Relaxed structures from a DFT study of these cases:
- HfCl4 adsorbed on a full inhibitor layer of isopropanol (bound by iPrOH → C3H7O* + ½ H2; 4.0 per nm²) on bare W(110)
- the reaction HfCl4 → HfCl3* + Cl* at a full inhibitor layer of isopropanol (bound by iPrOH → C3H7O* + ½ H2; 4.0 per nm²) on bare W(110)
- the reaction [C3H7O]* + HfCl4 → Cl* + [C3H7O]HfCl3 at a full inhibitor layer of isopropanol (bound by iPrOH → C3H7O* + ½ H2; 4.0 per nm²) on bare W(110)
- HfCl4 adsorbed on a full inhibitor layer of isopropanol (bound by iPrOH → C3H7O* + ½ H2; 4.0 per nm²), less one molecule per cell, on bare W(110)
- the reaction HfCl4 → HfCl3* + Cl* at a full inhibitor layer of isopropanol (bound by iPrOH → C3H7O* + ½ H2; 4.0 per nm²), less one molecule per cell, on bare W(110)

They can include metastable forms and reference structures, such as a clean host or a free molecule. Learned potentials proposed many of the starting structures, and made any amorphous part.

A slab (C15Cl4H35HfO5W84), relaxed in r2SCAN+rVV10 with the first 42 atoms held:
144
Lattice="12.9382 0 0 -5.9863 11.47 0 0 0 30" pbc="T T F"
W 3.862 0.273 6
W 11.586 0.819 6
W 6.373 1.365 6
W 1.159 1.912 6
W 8.883 2.458 6
W 3.669 3.004 6
W -1.545 3.55 6
W 6.179 4.096 6
W 0.965 4.643 6
W 8.69 5.189 6
W 3.476 5.735 6
W -1.738 6.281 6
W 5.986 6.827 6
W 0.772 7.374 6
W 8.497 7.92 6
W 3.283 8.466 6
W -1.931 9.012 6
W 5.793 9.558 6
W 0.579 10.104 6
W -4.635 10.651 6
W 3.09 11.197 6
W 0 0 8.235
W 7.724 0.546 8.235
W 2.51 1.092 8.235
W 10.235 1.639 8.235
W 5.021 2.185 8.235
W -0.193 2.731 8.235
W 7.531 3.277 8.235
W 2.317 3.823 8.235
W 10.042 4.37 8.235
W 4.828 4.916 8.235
W -0.386 5.462 8.235
W 7.338 6.008 8.235
W 2.124 6.554 8.235
W -3.09 7.101 8.235
W 4.635 7.647 8.235
W -0.579 8.193 8.235
W 7.145 8.739 8.235
W 1.931 9.285 8.235
W -3.283 9.832 8.235
W 4.441 10.378 8.235
W -0.772 10.924 8.235
W 3.86 0.28 10.448
W 0.575 10.105 10.449
W 11.58 0.82 10.459
W 6.375 1.37 10.48
W 1.152 1.893 10.483
W 8.886 2.465 10.463
W 3.666 2.998 10.488
W -1.544 3.547 10.487
W 6.172 4.091 10.484
W 0.962 4.633 10.475
W 8.684 5.177 10.459
W 3.476 5.744 10.472
W -1.743 6.263 10.477
W 5.978 6.821 10.466
W 0.773 7.385 10.465
W 8.494 7.916 10.479
W 3.285 8.467 10.49
W -1.936 9.005 10.474
W 5.79 9.558 10.494
W -4.64 10.652 10.502
W 3.086 11.186 10.48
W 7.721 0.529 12.606
W 10.173 1.576 12.614
W 2.289 3.794 12.624
W -0.374 5.532 12.645
W 7.342 6.009 12.599
W 2.099 6.461 12.621
W -0.527 8.183 12.611
W -3.185 9.861 12.604
W -0.749 10.917 12.611
W 12.911 0.012 12.707
W 2.512 1.121 12.7
W 4.961 2.092 12.652
W -0.275 2.755 12.65
W 7.546 3.301 12.684
W 9.965 4.374 12.681
W 4.834 4.946 12.685
W -3.124 7.083 12.664
W 4.662 7.601 12.695
W 7.158 8.683 12.67
W 1.934 9.244 12.68
W 4.498 10.428 12.657
O 5.78 3.427 14.066
O -1.242 4.241 14.079
O -3.983 8.591 14.074
O 3.648 9.079 14.067
O 1.336 0.274 14.314
H 0.759 1.972 15.291
C 5.671 3.385 15.526
C -1.406 4.484 15.516
C -3.911 8.701 15.534
C 3.691 9.095 15.536
H -1.903 9.504 15.547
C 1.096 0.958 15.563
H 5.736 1.227 15.612
H 9.822 3.182 15.64
H -2.03 5.385 15.562
H 3.673 11.256 15.616
H 12.049 0.139 15.712
H 3.144 1.586 15.733
H 4.595 3.436 15.719
H 5.898 5.525 15.734
H 0.426 5.61 15.663
H 3.348 6.964 15.67
H -1.984 7.749 15.717
H 1.878 7.958 15.72
H -4.361 9.672 15.745
H 7.308 2.013 15.818
H 7.416 4.609 15.758
H 7.174 7.625 15.76
H 4.757 9.007 15.778
H 2.081 10.504 15.79
H 8.627 6.619 15.862
H 11.366 2.39 15.981
C 2.922 7.899 16.047
C -2.473 8.687 15.996
C 3.14 10.406 16.05
C 6.242 2.089 16.054
C 10.796 3.311 16.12
H 0.6 3.898 16.063
C 6.37 4.602 16.082
C -0.063 4.762 16.149
C 8.202 7.59 16.133
C -0.004 0.263 16.342
C 2.397 1.059 16.332
H 2.787 0.066 16.569
H 7.259 10.748 16.697
H 6.117 2.058 17.14
H 2.945 7.887 17.138
H -2.444 8.79 17.084
H 3.242 10.437 17.137
H -0.273 0.863 17.214
H 10.646 3.475 17.19
H 6.362 4.573 17.176
H -0.202 4.992 17.208
H 8.187 7.68 17.221
H 2.242 1.606 17.265
Cl 3.04 4.631 17.806
Cl 5.513 7.374 18.69
Hf 4.463 5.453 19.417
Cl 6.012 3.847 20.004
Cl 3.213 5.976 21.276

A slab (C15H35O5W84), relaxed in r2SCAN+rVV10 with the first 42 atoms held:
139
Lattice="12.9382 0 0 -5.9863 11.47 0 0 0 25" pbc="T T F"
W 3.862 0.273 6
W 11.586 0.819 6
W 6.373 1.365 6
W 1.159 1.912 6
W 8.883 2.458 6
W 3.669 3.004 6
W -1.545 3.55 6
W 6.179 4.096 6
W 0.965 4.643 6
W 8.69 5.189 6
W 3.476 5.735 6
W -1.738 6.281 6
W 5.986 6.827 6
W 0.772 7.374 6
W 8.497 7.92 6
W 3.283 8.466 6
W -1.931 9.012 6
W 5.793 9.558 6
W 0.579 10.104 6
W -4.635 10.651 6
W 3.09 11.197 6
W 0 0 8.235
W 7.724 0.546 8.235
W 2.51 1.092 8.235
W 10.235 1.639 8.235
W 5.021 2.185 8.235
W -0.193 2.731 8.235
W 7.531 3.277 8.235
W 2.317 3.823 8.235
W 10.042 4.37 8.235
W 4.828 4.916 8.235
W -0.386 5.462 8.235
W 7.338 6.008 8.235
W 2.124 6.554 8.235
W -3.09 7.101 8.235
W 4.635 7.647 8.235
W -0.579 8.193 8.235
W 7.145 8.739 8.235
W 1.931 9.285 8.235
W -3.283 9.832 8.235
W 4.441 10.378 8.235
W -0.772 10.924 8.235
W 3.861 0.28 10.449
W 11.579 0.82 10.457
W 6.375 1.37 10.481
W 1.152 1.893 10.482
W 8.884 2.466 10.464
W 3.666 2.998 10.487
W -1.545 3.547 10.487
W 6.172 4.091 10.485
W 0.963 4.633 10.473
W 8.684 5.177 10.459
W 3.476 5.744 10.469
W -1.742 6.264 10.477
W 5.979 6.821 10.463
W 0.773 7.385 10.465
W 8.495 7.917 10.479
W 3.285 8.466 10.49
W -1.935 9.005 10.474
W 5.79 9.558 10.491
W 0.576 10.104 10.451
W -4.641 10.652 10.5
W 3.085 11.185 10.48
W 7.721 0.528 12.607
W 10.172 1.578 12.615
W -0.277 2.755 12.647
W 2.29 3.794 12.62
W -0.373 5.532 12.643
W 7.345 6.009 12.597
W 2.101 6.461 12.619
W -0.527 8.182 12.613
W -3.184 9.862 12.602
W -0.749 10.917 12.613
W 12.91 0.012 12.705
W 2.51 1.12 12.701
W 4.961 2.092 12.653
W 7.547 3.301 12.69
W 9.966 4.373 12.684
W 4.835 4.945 12.68
W -3.122 7.084 12.664
W 4.663 7.601 12.691
W 7.159 8.684 12.666
W 1.935 9.239 12.686
W 4.497 10.428 12.653
O 5.768 3.435 14.068
O -1.236 4.246 14.081
O -3.991 8.594 14.072
O 3.664 9.079 14.071
O 1.322 0.281 14.32
H 0.735 1.983 15.284
C 5.628 3.402 15.528
C -1.379 4.502 15.518
C -3.94 8.711 15.531
C 3.767 9.119 15.536
C 1.075 0.972 15.562
H 5.68 1.243 15.625
H -2.006 5.401 15.565
H 0.442 5.646 15.629
H -1.919 9.478 15.571
H 3.557 11.27 15.606
H 12.022 0.167 15.723
H 3.128 1.579 15.716
H 9.856 3.195 15.675
H 4.545 3.455 15.695
H 5.906 5.534 15.652
H 3.617 6.968 15.674
H -2.033 7.725 15.739
H 7.123 7.67 15.72
H 4.847 9.14 15.726
H -4.372 9.692 15.73
H 7.253 2.025 15.834
H 2.045 10.377 15.826
H 7.382 4.583 15.891
H 8.553 6.639 15.87
H 2.08 7.83 15.86
H 11.406 2.413 16.008
H 0.644 3.939 16.035
C -2.508 8.671 16.013
C 6.186 2.105 16.067
C 10.835 3.333 16.143
C 6.309 4.622 16.101
C -0.028 4.795 16.129
C 8.139 7.62 16.122
C 3.147 7.86 16.098
C 3.114 10.378 16.058
C -0.022 0.274 16.343
C 2.374 1.083 16.332
H 2.753 0.095 16.604
H 7.239 10.752 16.677
H -2.492 8.772 17.101
H 3.24 10.426 17.142
H -0.275 0.862 17.229
H 2.225 1.664 17.246
H 6.058 2.079 17.151
H 10.698 3.509 17.212
H 6.159 4.66 17.182
H -0.154 5.031 17.188
H 8.099 7.72 17.209
H 3.266 7.844 17.183

A slab (C15H35O5W84), relaxed in r2SCAN+rVV10 with the first 42 atoms held:
139
Lattice="12.9382 0 0 -5.9863 11.47 0 0 0 25" pbc="T T F"
W 3.862 0.273 6
W 11.586 0.819 6
W 6.373 1.365 6
W 1.159 1.912 6
W 8.883 2.458 6
W 3.669 3.004 6
W -1.545 3.55 6
W 6.179 4.096 6
W 0.965 4.643 6
W 8.69 5.189 6
W 3.476 5.735 6
W -1.738 6.281 6
W 5.986 6.827 6
W 0.772 7.374 6
W 8.497 7.92 6
W 3.283 8.466 6
W -1.931 9.012 6
W 5.793 9.558 6
W 0.579 10.104 6
W -4.635 10.651 6
W 3.09 11.197 6
W 0 0 8.235
W 7.724 0.546 8.235
W 2.51 1.092 8.235
W 10.235 1.639 8.235
W 5.021 2.185 8.235
W -0.193 2.731 8.235
W 7.531 3.277 8.235
W 2.317 3.823 8.235
W 10.042 4.37 8.235
W 4.828 4.916 8.235
W -0.386 5.462 8.235
W 7.338 6.008 8.235
W 2.124 6.554 8.235
W -3.09 7.101 8.235
W 4.635 7.647 8.235
W -0.579 8.193 8.235
W 7.145 8.739 8.235
W 1.931 9.285 8.235
W -3.283 9.832 8.235
W 4.441 10.378 8.235
W -0.772 10.924 8.235
W 0.579 10.111 10.447
W 3.86 0.283 10.454
W 11.575 0.817 10.46
W 6.374 1.373 10.482
W 1.147 1.894 10.485
W 8.887 2.463 10.468
W 3.663 3.002 10.487
W -1.546 3.545 10.49
W 6.173 4.094 10.49
W 0.964 4.637 10.47
W 8.685 5.178 10.463
W 3.475 5.744 10.468
W -1.737 6.264 10.474
W 5.98 6.828 10.469
W 0.791 7.408 10.476
W 8.5 7.915 10.477
W 3.284 8.469 10.474
W -1.931 9.008 10.476
W 5.794 9.563 10.474
W -4.638 10.654 10.501
W 3.07 11.167 10.485
W 7.714 0.522 12.597
W 10.183 1.571 12.617
W 2.293 3.808 12.609
W -0.35 5.543 12.626
W 7.365 5.99 12.61
W 2.151 6.52 12.603
W 4.685 7.62 12.621
W -0.555 8.192 12.595
W -3.196 9.861 12.606
W 4.491 10.367 12.609
W -0.765 10.926 12.607
W 12.917 0.014 12.705
W 2.505 1.131 12.707
W 4.961 2.107 12.654
W -0.275 2.757 12.65
W 7.555 3.293 12.693
W 9.971 4.371 12.685
W 4.846 4.926 12.681
W -3.114 7.087 12.663
W 7.148 8.696 12.665
W 1.956 9.256 12.944
O 5.781 3.432 14.077
O -1.223 4.263 14.065
O -4.004 8.581 14.069
O 1.296 0.315 14.324
O 2.069 9.26 14.817
H 0.598 2 15.249
H 3.966 8.836 15.44
C 0.987 1.012 15.549
C 5.656 3.244 15.536
C -1.37 4.535 15.5
H -2.015 5.422 15.532
C -3.956 8.675 15.531
H 3.851 4.423 15.608
H 0.413 5.736 15.598
H -1.92 9.398 15.564
H 11.962 0.131 15.677
H 5.136 2.287 15.655
H 7.604 2.342 15.654
H 9.9 3.19 15.653
H -2.07 7.646 15.735
H -4.368 9.662 15.749
H 2.97 1.801 15.758
H 8.473 6.607 15.822
H 7.072 7.693 15.752
H 5.334 5.33 15.948
C 2.978 9.054 15.884
H 11.459 2.455 16.046
H 0.675 4.035 16.001
H 7.583 4.088 15.977
C -2.524 8.603 16.009
H 3.377 11.16 16.035
C 7.041 3.151 16.128
C 10.863 3.364 16.14
C 4.827 4.372 16.1
C -0.024 4.869 16.1
H 2.532 6.96 16.066
C 8.1 7.595 16.112
C -0.091 0.261 16.305
C 2.261 1.209 16.342
H 2.726 0.248 16.576
H 7.204 10.743 16.617
C 2.517 7.857 16.691
C 3.06 10.34 16.686
H 1.499 8.015 17.055
H -2.502 8.703 17.097
H 2.082 10.588 17.103
H -0.374 0.816 17.203
H 6.974 2.948 17.199
H 10.692 3.565 17.2
H 4.672 4.219 17.171
H -0.148 5.102 17.16
H 8.1 7.67 17.202
H 2.047 1.735 17.276
H 3.176 7.696 17.546
H 3.778 10.241 17.502

A slab (C15Cl4H35HfO5W84), relaxed in r2SCAN+rVV10 with the first 42 atoms held:
144
Lattice="12.9382 0 0 -5.9863 11.47 0 0 0 30" pbc="T T F"
W 3.862 0.273 6
W 11.586 0.819 6
W 6.373 1.365 6
W 1.159 1.912 6
W 8.883 2.458 6
W 3.669 3.004 6
W -1.545 3.55 6
W 6.179 4.096 6
W 0.965 4.643 6
W 8.69 5.189 6
W 3.476 5.735 6
W -1.738 6.281 6
W 5.986 6.827 6
W 0.772 7.374 6
W 8.497 7.92 6
W 3.283 8.466 6
W -1.931 9.012 6
W 5.793 9.558 6
W 0.579 10.104 6
W -4.635 10.651 6
W 3.09 11.197 6
W 0 0 8.235
W 7.724 0.546 8.235
W 2.51 1.092 8.235
W 10.235 1.639 8.235
W 5.021 2.185 8.235
W -0.193 2.731 8.235
W 7.531 3.277 8.235
W 2.317 3.823 8.235
W 10.042 4.37 8.235
W 4.828 4.916 8.235
W -0.386 5.462 8.235
W 7.338 6.008 8.235
W 2.124 6.554 8.235
W -3.09 7.101 8.235
W 4.635 7.647 8.235
W -0.579 8.193 8.235
W 7.145 8.739 8.235
W 1.931 9.285 8.235
W -3.283 9.832 8.235
W 4.441 10.378 8.235
W -0.772 10.924 8.235
W 3.477 5.735 10.446
W 3.854 0.262 10.476
W 11.576 0.818 10.47
W 6.356 1.356 10.489
W 1.15 1.898 10.482
W 8.875 2.458 10.471
W 3.664 3 10.474
W -1.553 3.546 10.482
W 6.178 4.086 10.489
W 0.962 4.639 10.462
W 8.687 5.188 10.46
W -1.729 6.283 10.483
W 5.978 6.816 10.458
W 0.789 7.395 10.46
W 8.513 7.927 10.471
W 3.3 8.474 10.47
W -1.927 9.017 10.514
W 5.808 9.565 10.459
W 0.586 10.101 10.475
W -4.631 10.666 10.489
W 3.084 11.185 10.485
W 10.204 1.651 12.619
W 4.953 2.162 12.628
W -0.275 2.766 12.635
W 2.304 3.822 12.601
W -0.35 5.511 12.617
W 7.368 6.071 12.603
W 2.157 6.47 12.58
W 4.663 7.607 12.597
W 7.085 8.753 12.582
W 4.494 10.408 12.647
W 0.004 0.011 12.698
W 7.7 0.468 12.675
W 2.489 1.151 12.658
W 7.532 3.324 12.659
W 9.972 4.359 12.658
W 4.846 4.933 12.678
W -3.133 7.102 12.683
W -0.48 8.181 12.72
W 2.011 9.177 12.73
W -3.269 9.779 12.68
W -0.793 10.951 12.724
O 5.775 3.466 14.065
O -1.217 4.29 14.085
O 1.263 0.51 14.34
O -3.343 8.415 14.332
Cl 9.468 0.428 14.604
H 3.903 7.646 14.906
H 7.607 8.516 14.925
O 2.402 9.041 14.889
H 0.473 2.292 14.982
Hf 0.719 10.131 15.102
H 8.471 6.161 15.207
Cl -1.533 11.164 15.176
Cl -0.51 8.002 15.29
C 0.879 1.366 15.44
H -1.786 5.701 15.426
C -4.326 8.315 15.378
C 5.629 3.264 15.527
H 9.571 3.827 15.547
C -1.398 4.681 15.493
H 11.881 0.448 15.627
H 2.842 2.214 15.622
H 5.127 2.298 15.638
H 7.618 2.454 15.638
H 3.814 4.439 15.571
H 0.724 5.031 15.573
C 3.36 8.269 15.648
H 4.958 9.717 15.641
H 5.291 5.339 15.962
H 1.958 6.682 16.017
C 8.59 6.928 15.982
H -4.04 10.349 15.986
H 10.846 2.738 16.105
C 7.004 3.208 16.138
C 10.506 3.774 16.109
H 7.489 4.182 16.058
C 4.779 4.379 16.084
C -0.078 4.682 16.228
C -0.205 0.7 16.259
C 2.09 1.747 16.262
C 4.35 9.164 16.359
C -4.034 9.358 16.429
H -3.413 6.739 16.516
H 0.172 3.687 16.591
C 2.621 7.337 16.581
H 2.532 0.874 16.742
H 7.763 6.846 16.69
H -5.825 11.26 16.732
H -3.052 9.173 16.869
H -0.547 1.375 17.046
H 1.808 2.457 17.042
H 5.021 8.539 16.955
H 3.84 9.865 17.022
H 10.313 4.076 17.142
H 4.599 4.207 17.147
H -0.139 5.356 17.085
H 3.337 6.723 17.131
H 6.933 2.93 17.191
H -4.788 9.31 17.218
Cl 1.271 11.139 17.221
H 2.026 7.906 17.301

A slab (C15Cl4H35HfO5W84), relaxed in r2SCAN+rVV10 with the first 42 atoms held:
144
Lattice="12.9382 0 0 -5.9863 11.47 0 0 0 30" pbc="T T F"
W 3.862 0.273 6
W 11.586 0.819 6
W 6.373 1.365 6
W 1.159 1.912 6
W 8.883 2.458 6
W 3.669 3.004 6
W -1.545 3.55 6
W 6.179 4.096 6
W 0.965 4.643 6
W 8.69 5.189 6
W 3.476 5.735 6
W -1.738 6.281 6
W 5.986 6.827 6
W 0.772 7.374 6
W 8.497 7.92 6
W 3.283 8.466 6
W -1.931 9.012 6
W 5.793 9.558 6
W 0.579 10.104 6
W -4.635 10.651 6
W 3.09 11.197 6
W 0 0 8.235
W 7.724 0.546 8.235
W 2.51 1.092 8.235
W 10.235 1.639 8.235
W 5.021 2.185 8.235
W -0.193 2.731 8.235
W 7.531 3.277 8.235
W 2.317 3.823 8.235
W 10.042 4.37 8.235
W 4.828 4.916 8.235
W -0.386 5.462 8.235
W 7.338 6.008 8.235
W 2.124 6.554 8.235
W -3.09 7.101 8.235
W 4.635 7.647 8.235
W -0.579 8.193 8.235
W 7.145 8.739 8.235
W 1.931 9.285 8.235
W -3.283 9.832 8.235
W 4.441 10.378 8.235
W -0.772 10.924 8.235
W 3.845 0.266 10.473
W 11.582 0.83 10.458
W 6.352 1.36 10.479
W 1.147 1.898 10.481
W 8.876 2.454 10.483
W 3.661 3.007 10.467
W -1.558 3.535 10.498
W 6.179 4.094 10.488
W 0.956 4.639 10.463
W 8.684 5.179 10.455
W 3.478 5.74 10.451
W -1.733 6.279 10.481
W 5.979 6.831 10.466
W 0.787 7.396 10.463
W 8.511 7.929 10.486
W 3.288 8.465 10.455
W -1.929 9.02 10.508
W 5.797 9.569 10.451
W 0.586 10.102 10.478
W -4.633 10.649 10.507
W 3.077 11.193 10.473
W 4.935 2.162 12.631
W 2.292 3.822 12.6
W -0.346 5.518 12.617
W 7.347 6.001 12.61
W 2.16 6.489 12.579
W -3.125 7.093 12.644
W 4.694 7.605 12.604
W 7.153 8.712 12.647
W 4.524 10.359 12.553
W 12.924 0.017 12.684
W 7.698 0.48 12.688
W 2.47 1.177 12.656
W 10.177 1.596 12.669
W -0.29 2.764 12.653
W 7.521 3.329 12.655
W 9.956 4.366 12.674
W 4.839 4.936 12.678
W -0.504 8.163 12.703
W 2.037 9.215 12.734
W -3.222 9.806 12.712
W -0.777 10.975 12.684
O 5.742 3.443 14.077
O -1.219 4.264 14.068
O -4.218 8.502 14.137
O 1.252 0.424 14.323
Cl 9.078 0.881 14.813
O 2.325 9.211 14.898
Cl -1.997 10.686 14.911
H 0.498 2.162 15.088
H 4.116 8.259 15.076
Hf 0.585 10.204 15.055
Cl -0.41 7.953 15.267
H -1.74 5.66 15.442
H 6.44 9.182 15.376
C 0.892 1.207 15.481
C 5.601 3.287 15.542
H 3.588 4.086 15.518
C -1.335 4.647 15.49
H 0.763 5.135 15.511
H 2.348 6.603 15.531
H 11.884 0.296 15.616
H 9.648 3.774 15.648
H 6.636 7.438 15.624
C -4.441 8.528 15.6
H 2.909 1.919 15.717
H 5.304 2.244 15.698
C 3.282 8.532 15.747
H 7.691 2.851 15.781
H 8.935 6.445 15.808
H 4.858 5.271 15.851
C 7.022 8.423 15.905
H -4.059 9.498 15.927
C 4.541 4.24 16.032
H 7.263 4.57 15.982
H 10.962 2.698 16.139
H -2.609 7.514 16.096
C 6.944 3.541 16.175
C 10.612 3.731 16.158
C 0.018 4.671 16.159
C -3.679 7.398 16.24
C -0.193 0.497 16.259
C 2.111 1.494 16.33
C 2.68 7.276 16.328
H 0.354 3.668 16.419
H 4.271 10.35 16.361
H 7.131 11.024 16.662
H 2.485 0.584 16.802
C 3.78 9.487 16.809
H 3.433 6.755 16.921
H 1.829 7.509 16.971
H 6.878 8.563 16.98
H -0.522 1.116 17.097
H 1.858 2.207 17.118
H 4.387 4.098 17.104
H -0.051 5.259 17.077
Cl 0.567 11.45 17.109
H 10.472 4.037 17.198
H 6.879 3.383 17.253
H 9.055 7.379 17.314
H 2.953 9.844 17.427
H 4.494 8.972 17.454
